Relaxed structures from a DFT study of an O vacancy near the interface of amorphous Al2O3 on amorphous InGaZn4O7

They can include metastable forms and reference structures, such as a clean host or a free molecule. Learned potentials proposed many of the starting structures, and made any amorphous part.

A periodic cell (Al104Ga22In22O309Zn88), relaxed in HSE06:
545
Lattice="11 11 0 -11 11 0 0 0 25.5228" pbc="T T T"
Zn 3.57 4.383 0.037
Al -7.384 12.339 0.021
Al 3.625 12.343 0.023
Zn 3.576 15.385 0.047
Zn 0.556 1.344 0.175
O -2.432 7.756 0.168
Zn 0.563 12.342 0.153
O -5.484 14.882 0.152
O 5.524 14.885 0.17
O -2.43 18.764 0.156
Al -0.311 4.591 0.322
Zn 2.254 6.96 0.333
Zn 5.082 8.641 0.343
Al -0.32 15.59 0.323
Zn 2.252 17.957 0.343
Zn -0.479 7.906 0.432
Zn -5.911 8.617 0.354
Zn -0.482 18.91 0.442
Ga -4.364 11.477 0.485
Ga 6.645 11.49 0.499
O -3.998 9.711 0.562
O 7.007 9.724 0.558
In -3.449 16.818 0.643
In -3.434 5.815 0.665
O -7.801 8.833 0.761
O 3.193 8.837 0.759
O 2.99 5.609 1.415
O -5.006 7.196 1.414
O 5.973 7.214 1.378
Zn -2.376 13.249 1.397
Zn 8.622 13.278 1.417
O 2.995 16.608 1.427
O -7.045 12.844 1.68
O 3.975 12.851 1.682
O -0.561 1.543 1.821
O -0.551 12.536 1.8
O -3.22 14.909 2.023
O -3.222 3.952 2.062
O -0.125 4.48 2.1
O 0.869 7.606 2.111
In -3.254 8.437 2.105
In 7.737 8.43 2.092
O -4.139 12.323 2.093
O 6.874 12.335 2.112
O -0.138 15.467 2.108
O 0.865 18.604 2.118
In -5.269 14.173 2.245
In 5.735 14.181 2.275
Zn 4.463 6.516 2.364
Zn 4.461 17.508 2.393
O -2.399 6.553 2.531
O -2.489 17.517 2.492
Zn 1.363 5.702 2.565
Zn -8.612 8.891 2.597
Zn 2.396 8.882 2.6
Zn 1.354 16.704 2.567
Zn -0.294 10.876 2.749
Zn 10.697 10.88 2.781
O -1.453 9.333 2.946
O -1.462 20.323 2.933
O -9.329 10.664 3.048
O 1.693 10.676 3.025
Ga -7.947 11.95 3.038
Ga 3.079 11.963 3.039
Zn 0.33 2.798 3.146
Zn 0.342 13.771 3.146
O -6.131 15.857 3.272
O 4.878 15.858 3.319
In -2.067 4.82 3.635
Zn -0.462 7.716 3.579
O -7.211 7.901 3.634
O 3.805 7.899 3.632
O -4.028 9.571 3.634
O 6.955 9.56 3.628
In -2.049 15.778 3.566
Zn -0.454 18.729 3.613
O 2.173 2.435 3.78
O -6.616 10.993 3.84
Zn -4.707 11.619 3.844
O 2.192 13.438 3.788
O 4.397 11.013 3.863
Zn 6.315 11.623 3.873
O -5.478 13.521 4.333
O 1.964 5.468 4.44
Zn -5.696 8.911 4.436
O 5.587 13.524 4.368
O 1.966 16.463 4.435
Zn 5.316 8.893 4.468
In 3.44 3.846 4.602
Ga -2.347 10.014 4.589
Ga 8.631 9.961 4.59
In 3.426 14.865 4.649
O -0.781 3.423 4.668
O -0.782 14.346 4.68
Zn -5.224 5.697 4.845
O 10.256 11.127 4.781
O -0.707 11.153 4.753
Zn -5.246 16.694 4.802
O 0.962 8.404 4.917
O -1.033 17.236 4.881
O -1.037 6.336 5.007
Zn 1.085 10.366 5.048
O 0.903 19.369 4.966
Zn 2.646 7.3 5.114
Zn -9.971 10.316 5.137
Zn 2.594 18.317 5.107
O -3.437 15.941 5.19
O -3.401 5.007 5.3
O -3.315 11.441 5.334
O 7.667 11.357 5.399
O 6.365 7.317 5.582
O -4.633 7.357 5.554
In 0.391 4.838 5.726
Zn -6.769 11.426 5.733
In 0.375 15.832 5.704
O -2.063 19.538 5.708
O -2.059 8.654 5.802
Zn 4.254 11.439 5.75
Ga -2.841 17.757 5.826
Ga -2.853 6.867 5.9
Zn -1.555 12.569 5.907
Zn 9.392 12.456 5.988
O 4.62 4.642 6.052
In -4.546 14.185 6.134
O 4.645 15.627 6.094
O -5.878 9.732 6.18
O 5.087 9.711 6.212
O -8.625 11.185 6.223
O 2.385 11.173 6.227
In 6.447 14.207 6.196
In -0.241 7.977 6.624
O 1.795 14.562 6.643
O 1.778 3.563 6.674
In -0.334 18.948 6.712
O 3.294 7.684 6.894
Zn -4.36 10.82 6.891
O 3.265 18.731 6.868
Zn 6.628 10.773 6.966
O -5.64 12.449 6.993
O 5.361 12.439 7.036
Zn 1.509 12.642 7.035
Zn 1.5 1.637 7.053
O -2.793 13.466 7.144
Zn -5.69 8.127 7.227
O 8.179 13.433 7.166
Zn 5.442 8.131 7.278
O 0.561 6.16 7.411
O 0.599 17.155 7.374
Zn -8.271 9.572 7.49
Zn 2.794 9.551 7.452
O -0.318 1.439 7.616
O -0.305 12.423 7.592
O -2.212 17.658 7.581
O 0.742 20.387 7.64
O -2.25 6.918 7.727
O 0.81 9.295 7.751
Zn 4.667 5.112 7.935
Zn 4.679 16.12 7.987
O -4.756 15.042 8.106
O 6.25 15.039 8.203
Zn 2.275 6.797 8.253
Zn 2.308 17.808 8.256
O -4.24 9.688 8.448
Ga 1.971 3.825 8.52
O -5.377 6.759 8.541
O 6.686 9.6 8.501
Ga 1.934 14.845 8.496
Zn -1.293 2.855 8.561
O 5.64 6.735 8.634
Zn -6.756 12.192 8.566
Zn 4.218 12.213 8.589
Zn -1.293 13.853 8.562
Zn -3.662 16.625 8.61
Zn 0.053 10.812 8.659
Zn -0.012 21.8 8.686
Zn -3.682 5.636 8.826
Zn -3.998 13.403 8.795
Zn 6.995 13.369 8.822
O -7.157 10.314 8.919
O 3.795 10.33 8.95
O -8.443 13.112 8.895
O 2.541 13.139 8.898
Zn -0.803 16.721 8.861
Zn -0.738 5.72 8.953
O 3.119 5.111 9.101
In -2.688 8.543 9.094
O 3.091 16.111 9.106
O -2.204 4.481 9.345
O 0.399 3.994 9.425
O 0.335 14.974 9.365
O -2.29 15.509 9.393
In 8.004 8.563 9.745
O -1.503 10.129 9.707
O 9.483 10.164 9.757
O -5.307 12.426 9.92
O 2.525 18.713 9.902
O 2.632 7.637 9.959
O 5.682 12.409 9.957
Zn -5.276 10.273 10.099
Zn 5.628 10.302 10.111
O -2.443 13.068 10.082
O 8.556 13.068 10.112
Zn 4.778 7.287 10.242
O -0.404 7.083 10.277
O -9.824 10.965 10.279
O 1.145 11.015 10.297
O -0.319 17.89 10.311
O -3.415 7.121 10.402
Zn -5.45 7.305 10.399
In -8.119 9.635 10.695
In 2.798 9.698 10.722
Ga -2.422 11.4 10.83
Ga 8.591 11.405 10.862
In -8.866 12.682 10.982
In 2.118 12.756 10.989
Ga -2.576 3.705 11.12
Ga 1.216 7.23 11.086
Ga -2.619 14.704 11.121
Ga 1.253 18.243 11.107
Zn 3.506 16.114 11.234
Zn 3.468 5.018 11.332
O -6.191 8.877 11.256
O 4.719 8.913 11.274
O 7.226 10.293 11.323
Zn 0.348 15.501 11.326
Zn 0.399 4.398 11.385
Zn -0.247 9.953 11.402
O -3.817 10.436 11.395
Ga -5.596 13.443 11.412
Ga 5.405 13.489 11.413
O -4.437 14.893 11.389
O 6.608 14.908 11.372
Zn -0.213 20.972 11.409
O -7.306 14.133 11.509
O 3.713 14.2 11.505
Zn -1.901 17.986 11.558
Zn -1.948 6.973 11.689
O -1.397 4.957 11.848
O -7.502 11.329 11.832
O 3.469 11.383 11.831
O -6.024 6.166 11.943
O 4.913 6.173 11.91
O -1.463 15.98 11.864
O 1.227 8.815 12.003
O 1.237 19.821 12.036
O 1.732 5.734 12.09
O 0.707 13.75 12.139
O 1.774 16.74 12.104
O 0.722 2.656 12.163
O -1.189 11.455 12.171
O 9.768 11.411 12.254
O -1.56 8.671 12.624
O -1.54 19.625 12.645
Zn -4.511 5.323 12.793
Zn -4.547 16.337 12.77
O -2.528 2.661 12.904
O -2.542 13.653 12.887
Zn -6.246 7.872 12.982
Zn 4.763 7.876 12.983
Zn -3.238 9.592 13.026
Zn 7.811 9.573 13.056
O 5.642 12.636 13.142
Ga -0.802 13.018 13.11
Ga -0.806 1.986 13.154
O -5.366 12.634 13.157
Al -6.878 11.538 13.436
Al 4.109 11.563 13.433
O -2.983 6.257 13.624
O -3.039 17.252 13.634
Zn 0.049 8.588 13.684
Zn 0.075 19.574 13.693
Zn -1.327 5.3 13.804
Zn -1.36 16.33 13.807
O 3.02 7.544 13.885
O 3.033 18.545 13.895
Al 2.042 17.073 14.043
Al 2.026 6.076 14.066
O -4.637 8.338 14.112
O 6.341 8.353 14.109
Ga -3.878 13.449 14.121
Ga 7.126 13.435 14.127
Zn 1.57 13.74 14.141
Zn -6.676 14.239 14.126
Zn 4.327 14.266 14.104
Zn 1.579 2.702 14.159
O 2.747 4.432 14.248
O 0.24 6.691 14.234
O 4.23 10.011 14.341
O -7.809 12.658 14.313
O 3.186 12.69 14.304
O -4.824 15.085 14.345
O 6.197 15.079 14.348
O 2.754 15.438 14.266
O 0.257 17.674 14.258
O -0.444 3.759 14.402
O -6.754 9.992 14.351
O 0.211 12.287 14.406
O -0.475 14.775 14.401
O 0.206 1.274 14.454
O -3.765 10.641 14.621
O 7.235 10.645 14.61
O 1.253 9.655 14.815
O 1.265 20.647 14.847
Al 2.866 8.936 14.945
Al -3.415 7.328 14.985
Al -8.123 8.931 14.961
Al -3.454 18.325 14.988
Al -5.189 9.771 15.261
Al 5.798 9.786 15.254
Al 0.385 11.033 15.538
Al -10.616 11.011 15.574
O -1.94 7.851 15.843
O -3.2 12.905 15.772
O 7.81 12.893 15.774
O -1.996 18.847 15.861
O 4.335 5.695 16.023
O 1.815 6.01 15.996
O 9.73 10.429 15.966
O -1.266 10.451 15.956
Al -2.859 11.2 15.986
Al 8.142 11.186 15.988
O 4.369 16.698 16.028
O 1.866 17.026 16.017
Al -0.227 3.797 16.121
Al 0.184 6.73 16.058
Al -0.236 14.794 16.113
Al -5.105 15.791 16.066
Al 5.91 15.783 16.068
Al 0.234 17.709 16.077
Al 2.965 4.441 16.166
O -4.155 6.378 16.247
O -6.402 14.253 16.186
O 4.606 14.252 16.176
Al 2.985 15.439 16.166
O -4.22 17.395 16.242
O 1.502 3.267 16.276
O 1.496 14.28 16.27
O -0.9 5.439 16.591
O -7.81 8.424 16.606
O 3.18 8.428 16.59
O -5.657 11.172 16.563
O 5.343 11.18 16.553
O -0.873 16.442 16.61
O -4.637 8.901 16.707
O 6.345 8.912 16.702
O -3.6 4.158 16.983
Al -1.253 8.993 16.964
O 0.93 11.555 17.043
O -3.591 15.179 16.975
Al -1.269 19.967 16.969
O 0.342 8.211 17.061
O -10.084 11.544 17.08
Al -6.15 12.785 17.128
Al 4.85 12.79 17.124
O 0.336 19.2 17.066
O -1.141 2.891 17.249
O -1.147 13.895 17.248
Al 3.509 6.497 17.419
Al 3.505 17.5 17.407
Al 1.623 2.007 17.544
Al -2.461 5.383 17.539
Al 1.626 13.015 17.529
Al 7.973 13.544 17.529
Al -3.03 13.558 17.525
Al -2.433 16.377 17.553
O -3.252 11.009 17.726
O 7.744 11.009 17.727
Al -4.581 7.466 17.806
Al 6.418 7.465 17.795
Al 1.927 8.666 17.83
Al 1.924 19.658 17.84
O 3.066 4.738 17.947
O 3.292 12.544 17.946
O 3.084 15.729 17.947
Al -4.909 10.25 17.98
Al 6.085 10.251 17.975
O -7.709 12.538 17.95
O 6.179 13.34 18.217
O -4.819 13.35 18.212
O -5.984 6.578 18.446
O 5.017 6.576 18.448
O -3.225 6.604 18.58
O 2.414 7.208 18.625
O -3.221 17.602 18.568
O 2.41 18.195 18.628
O -1.505 9.44 18.667
O -1.509 20.435 18.67
O -8.778 10.036 18.848
O 2.213 10.047 18.841
O 1.097 2.948 18.936
O 1.097 13.943 18.93
Al -0.8 3.084 19.102
O -1.836 4.581 19.093
O -5.007 8.83 19.084
O 5.995 8.83 19.081
O -2.203 12.904 19.082
O 8.8 12.9 19.083
Al -0.797 14.079 19.104
O -1.83 15.58 19.105
Al -2.056 11.145 19.236
Al 8.947 11.141 19.236
O -5.906 11.142 19.322
O 5.088 11.137 19.318
Al -7.667 11.341 19.254
Al 3.328 11.349 19.252
Al 2.51 4.19 19.499
Al 2.514 15.186 19.495
Al -5.257 14.104 19.724
Al 5.741 14.102 19.725
O -4.552 4.695 20.055
O 1.134 5.301 20.072
Al -2.819 5.629 20.15
Al -5.812 5.934 20.079
Al 5.188 5.937 20.082
Al -0.993 8.508 20.061
O -7.054 14.11 20.108
O 3.945 14.105 20.112
O -4.551 15.699 20.056
O 1.139 16.293 20.073
Al -0.994 19.51 20.065
O 0.732 8.418 20.153
Al -2.822 16.633 20.151
O 0.732 19.415 20.151
Al 2.026 6.964 20.332
O -0.324 11.258 20.262
O 10.676 11.256 20.265
Al 2.028 17.958 20.335
Al -9.82 10.149 20.425
Al 1.179 10.152 20.423
O -1.66 6.998 20.463
O -1.668 18.003 20.463
O 3.569 5.579 20.638
Al -5.954 8.64 20.567
Al 5.048 8.646 20.564
O -3.24 10.812 20.551
O 7.761 10.815 20.553
O 3.572 16.575 20.64
O -8.552 11.423 20.79
O 2.448 11.423 20.792
O -0.474 3.036 20.942
Al -4.89 11.346 20.862
Al 6.109 11.347 20.851
O -0.466 14.03 20.944
O -7.682 8.327 20.974
O 3.32 8.333 20.972
O -5.093 13.07 21.146
O 5.906 13.068 21.147
O -5.144 7.157 21.19
O 5.856 7.161 21.189
Al 0.564 4.369 21.421
Al 0.57 15.362 21.424
O -1.482 9.188 21.64
O 5.298 9.994 21.649
O -1.481 20.191 21.642
Al -0.255 1.434 21.664
O -5.705 9.987 21.651
Al -0.252 12.428 21.669
Al -6.738 13.628 21.844
Al 4.264 13.63 21.849
O 2.18 3.769 22.038
O -2.629 5.55 22.018
O 2.186 14.765 22.045
O -2.628 16.551 22.018
O 1.837 6.642 22.134
O 1.838 17.637 22.137
Al -1.971 7.298 22.183
Al -2.59 10.488 22.22
Al 8.412 10.495 22.221
Al -1.971 18.299 22.186
O -10.053 10.078 22.361
O 0.943 10.084 22.361
Al 3.281 5.335 22.504
O -1.763 12.128 22.521
O 9.237 12.136 22.522
Al 3.284 16.333 22.508
Al -8.653 11.322 22.579
Al 2.35 11.323 22.581
Al -8.018 8.063 22.741
Al 2.983 8.067 22.738
O -7.042 12.148 22.768
O 3.959 12.151 22.776
O -6.29 15.077 22.814
O 4.714 15.076 22.824
O 1.067 1.621 22.926
O 1.068 12.621 22.935
O -0.219 4.824 22.958
O -3.364 7.926 23.007
O 7.635 7.932 23.007
O -4.163 11.321 22.974
O 6.842 11.325 22.986
O -0.215 15.821 22.958
Al -5.022 7.211 23.078
Al 5.977 7.218 23.077
O -6.786 6.821 23.16
O 4.213 6.824 23.158
Al -2.05 4.591 23.339
O -0.563 7.497 23.264
Al -2.047 15.588 23.334
O -0.561 18.494 23.263
Al -0.385 9.309 23.366
Al -5.934 10.557 23.373
Al 5.073 10.565 23.374
O -3.444 14.378 23.393
O 7.556 14.381 23.4
Al -0.384 20.307 23.367
O -7.743 9.843 23.475
O 3.258 9.846 23.473
Al -3.105 12.657 23.535
Al 7.9 12.661 23.546
Al 0.817 6.361 23.643
Al 0.817 17.359 23.648
Al 1.644 3.269 23.762
Al 1.648 14.275 23.769
O -2.038 9.944 23.885
O 8.968 9.952 23.885
Al -4.959 15.213 23.991
Al 6.043 15.215 24.005
O 2.278 5.093 24.082
O -5.246 8.863 24.074
O 5.754 8.872 24.068
O 2.28 16.094 24.088
O -4.462 5.876 24.212
O 1.936 7.873 24.203
O -4.466 16.873 24.199
O 1.94 18.866 24.209
Al -3.295 8.88 24.547
Al 7.708 8.891 24.544
O -7.993 13.732 24.757
O 3.009 13.737 24.767
Al -8.883 9.566 24.991
Al 2.116 9.57 24.988
O 0.387 3.167 25.082
O -1.924 4.75 25.117
O 0.297 9.537 25.078
O -5.957 11.401 25.065
O 5.052 11.406 25.072
O 0.388 14.171 25.084
O -1.926 15.752 25.108
O 0.299 20.531 25.078
O -2.994 12.45 25.253
O 8.011 12.471 25.268
O 0.349 6.161 25.414
O 0.348 17.158 25.422
O -8.83 11.315 25.488
O 2.18 11.317 25.485
